Relaxed structures: Cmc21 Mg2PN3(100) on P42/mnm TiO2(100)

1 cell of Mg2PN3(100) on 2 of TiO2(100), with [001] along [010]; the film is strained by +4.9% and −2.1% in the plane and −0.9% along its normal. The learned potential PET-MAD placed the film on the substrate, for up to three pairs of terminations. DFT then relaxed up to 6 Å on each side of the interface, with the rest of the substrate held and the rest of the film rigid, and the same atoms of each slab alone.

The interface (16 Mg, 24 N, 32 O, 8 P and 16 Ti atoms), relaxed in r2SCAN+rVV10:
96
Lattice="0 4.5875 0 -5.9148 0 0 0 0 51.2" pbc="T T F"
O -2.959 1.715 6.869
O -0.002 1.715 6.869
Ti -4.44 2.211 7.844
Ti -1.482 2.211 7.844
O -5.912 3.413 8.625
O -2.955 3.413 8.625
O -4.435 1.005 9.212
O -1.478 1.005 9.212
Ti -2.967 4.555 10.085
Ti -0.01 4.555 10.085
O -4.437 3.74 10.98
O -1.479 3.74 10.98
O -2.957 1.45 11.494
O 0.001 1.45 11.494
Ti -4.436 2.294 12.399
Ti -1.479 2.294 12.399
O -2.957 3.192 13.297
O 0 3.192 13.297
O -4.436 0.898 13.794
O -1.479 0.898 13.794
Ti -2.957 0 14.693
Ti 0 0 14.693
O -4.436 3.689 15.59
O -1.479 3.689 15.59
O -2.957 1.396 16.088
O 0 1.396 16.088
Ti -4.436 2.294 16.986
Ti -1.479 2.294 16.986
O -2.957 3.192 17.884
O 0 3.192 17.884
O -4.436 0.898 18.382
O -1.479 0.898 18.382
Ti -2.957 0 19.28
Ti 0 0 19.28
O -4.435 3.722 20.236
O -1.481 3.725 20.19
O -5.87 1.424 20.703
O -3.005 1.433 20.694
Ti -1.486 2.245 21.572
Ti -4.434 2.317 21.554
O -0.039 3.244 22.519
O -2.922 3.246 22.554
O -1.491 0.951 22.873
O -4.429 1.051 23.163
Ti -5.898 4.547 23.782
Ti -3.009 4.503 23.88
O -4.475 3.715 24.762
O -1.459 4.489 24.998
Mg -4.952 3.077 26.77
Mg -1.027 0.719 26.875
N -4.847 0.656 27.043
N -1.116 2.814 27.176
N -2.42 0.239 28.402
P -3.987 0.913 28.381
N -3.62 2.554 28.401
P -2.054 3.179 28.431
N -4.826 0.608 29.757
N -1.252 2.913 29.828
Mg -1.046 0.75 29.998
Mg -5.031 3.043 29.964
Mg -4.016 0.754 31.666
Mg -2.103 3.05 31.693
N -1.906 0.612 31.892
N -4.209 2.889 31.896
N -5.409 0.263 33.242
P -1.055 0.913 33.242
N -0.715 2.564 33.243
P -5.067 3.206 33.241
N -1.909 0.614 34.591
N -4.207 2.888 34.586
Mg -4.021 0.767 34.806
Mg -2.096 3.056 34.811
Mg -1.063 0.768 36.48
Mg -5.052 3.055 36.476
N -4.864 0.612 36.696
N -1.251 2.889 36.7
N -2.452 0.263 38.046
P -4.012 0.913 38.046
N -3.672 2.564 38.047
P -2.109 3.206 38.045
N -4.867 0.614 39.395
N -1.25 2.888 39.39
Mg -1.063 0.767 39.61
Mg -5.053 3.056 39.615
Mg -4.02 0.758 41.279
Mg -2.09 3.051 41.277
N -1.898 0.609 41.498
N -4.213 2.906 41.502
N -5.409 0.274 42.862
P -1.069 0.916 42.88
N -0.705 2.567 42.861
P -5.046 3.211 42.882
N -1.934 0.63 44.223
N -4.182 2.923 44.226
Mg -3.999 0.799 44.325
Mg -2.119 3.094 44.324

The strained slab of Cmc21 Mg2PN3(100) alone (16 Mg, 24 N and 8 P atoms), relaxed in r2SCAN+rVV10:
48
Lattice="0 4.5875 0 -5.9148 0 0 0 0 30.72" pbc="T T F"
Mg -1.054 0.808 6.683
Mg -5.096 3.102 6.685
N -4.902 0.637 6.767
N -1.248 2.93 6.767
N -2.468 0.279 8.137
P -4.037 0.924 8.115
N -3.682 2.573 8.138
P -2.112 3.218 8.115
N -4.872 0.617 9.49
N -1.276 2.913 9.489
Mg -1.082 0.763 9.724
Mg -5.066 3.055 9.726
Mg -4.035 0.765 11.389
Mg -2.116 3.059 11.388
N -1.924 0.622 11.61
N -4.226 2.9 11.614
N -5.427 0.273 12.96
P -1.072 0.923 12.96
N -0.732 2.574 12.961
P -5.084 3.216 12.959
N -1.927 0.625 14.309
N -4.225 2.898 14.304
Mg -4.038 0.777 14.524
Mg -2.114 3.066 14.529
Mg -1.081 0.779 16.198
Mg -5.069 3.065 16.194
N -4.881 0.622 16.414
N -1.269 2.9 16.418
N -2.469 0.273 17.764
P -4.03 0.923 17.764
N -3.69 2.574 17.765
P -2.127 3.216 17.763
N -4.884 0.625 19.113
N -1.268 2.898 19.108
Mg -1.081 0.777 19.328
Mg -5.071 3.066 19.333
Mg -4.038 0.768 20.997
Mg -2.108 3.062 20.995
N -1.915 0.619 21.216
N -4.231 2.916 21.22
N -5.427 0.284 22.58
P -1.087 0.926 22.598
N -0.723 2.577 22.579
P -5.064 3.221 22.6
N -1.952 0.64 23.941
N -4.199 2.933 23.944
Mg -4.016 0.809 24.043
Mg -2.136 3.104 24.042
